Relaxed surfaces of Ni3Mg2O6 (C2/m)

Miller indices refer to the conventional cell with roughly a = 5.0 Å, b = 8.7 Å, c = 5.1 Å, beta = 109.3°. A slab's termination, or an adsorbate's site, needn't be the most stable one. Unless it was free, the lattice is the bulk crystal's, which may come from another functional.

A (10-1) slab (20 Mg, 30 Ni and 60 O atoms), relaxed in r2SCAN:
110
Lattice="8.6285 0 0 0 11.5543 0 0 0 22.9896" pbc="T T F"
O 0 4.228 7.108
O 0 10.005 7.108
O 2.699 1.595 7.245
O 5.929 1.595 7.245
Ni 4.314 2.865 7.222
O 2.699 7.373 7.245
O 5.929 7.373 7.245
Ni 4.314 8.642 7.222
O 0 1.505 7.278
Ni 1.375 2.887 7.334
Ni 7.254 2.887 7.334
O 2.706 4.147 7.301
O 5.923 4.147 7.301
Mg 1.499 5.736 7.29
Mg 7.13 5.736 7.29
O 0 7.282 7.278
Ni 1.375 8.664 7.334
Ni 7.254 8.664 7.334
O 2.706 9.924 7.301
O 5.923 9.924 7.301
Mg 1.499 11.514 7.29
Mg 7.13 11.514 7.29
O 1.596 0.107 9.345
O 7.033 0.107 9.345
Ni 2.928 1.406 9.345
Ni 5.701 1.406 9.345
O 4.314 2.737 9.254
O 1.596 5.884 9.345
O 7.033 5.884 9.345
Ni 2.928 7.183 9.345
Ni 5.701 7.183 9.345
O 4.314 8.515 9.254
Ni 0 1.39 9.372
O 1.574 2.707 9.396
O 7.055 2.707 9.396
Mg 2.862 4.292 9.365
Mg 5.767 4.292 9.365
Ni 0 7.167 9.372
O 1.574 8.484 9.396
O 7.055 8.484 9.396
Mg 2.862 10.07 9.365
Mg 5.767 10.07 9.365
O 4.314 0.064 9.465
O 4.314 5.841 9.465
O 0 1.288 11.405
O 2.721 4.414 11.441
O 5.907 4.414 11.441
O 0 7.065 11.405
O 2.721 10.191 11.441
O 5.907 10.191 11.441
O 2.721 1.253 11.548
O 5.907 1.253 11.548
Mg 1.46 2.834 11.495
Mg 7.168 2.834 11.495
Ni 1.391 5.722 11.495
Ni 4.314 5.722 11.495
Ni 7.238 5.722 11.495
O 2.721 7.03 11.548
O 5.907 7.03 11.548
Mg 1.46 8.611 11.495
Mg 7.168 8.611 11.495
Ni 1.391 11.499 11.495
Ni 4.314 11.499 11.495
Ni 7.238 11.499 11.495
O 0 4.379 11.584
O 0 10.156 11.584
O 4.314 5.603 13.524
O 4.314 11.38 13.524
Mg 2.862 1.375 13.624
Mg 5.767 1.375 13.624
O 1.574 2.96 13.594
O 7.055 2.96 13.594
Ni 0 4.277 13.617
Ni 2.928 4.261 13.645
Ni 5.701 4.261 13.645
O 1.596 5.56 13.644
O 7.033 5.56 13.644
Mg 2.862 7.152 13.624
Mg 5.767 7.152 13.624
O 1.574 8.737 13.594
O 7.055 8.737 13.594
Ni 2.928 10.038 13.645
Ni 5.701 10.038 13.645
Ni 0 10.055 13.617
O 1.596 11.337 13.644
O 7.033 11.337 13.644
O 4.314 2.93 13.736
O 4.314 8.707 13.736
O 2.706 1.52 15.689
O 5.923 1.52 15.689
Ni 1.375 2.78 15.655
Ni 7.254 2.78 15.655
O 2.699 4.072 15.745
O 5.929 4.072 15.745
O 0 4.162 15.711
Mg 1.499 5.708 15.7
Mg 7.13 5.708 15.7
O 2.706 7.298 15.689
O 5.923 7.298 15.689
Ni 1.375 8.557 15.655
Ni 7.254 8.557 15.655
O 2.699 9.849 15.745
O 5.929 9.849 15.745
O 0 9.939 15.711
Mg 1.499 11.485 15.7
Mg 7.13 11.485 15.7
Ni 4.314 2.802 15.768
Ni 4.314 8.579 15.768
O 0 1.439 15.882
O 0 7.216 15.882
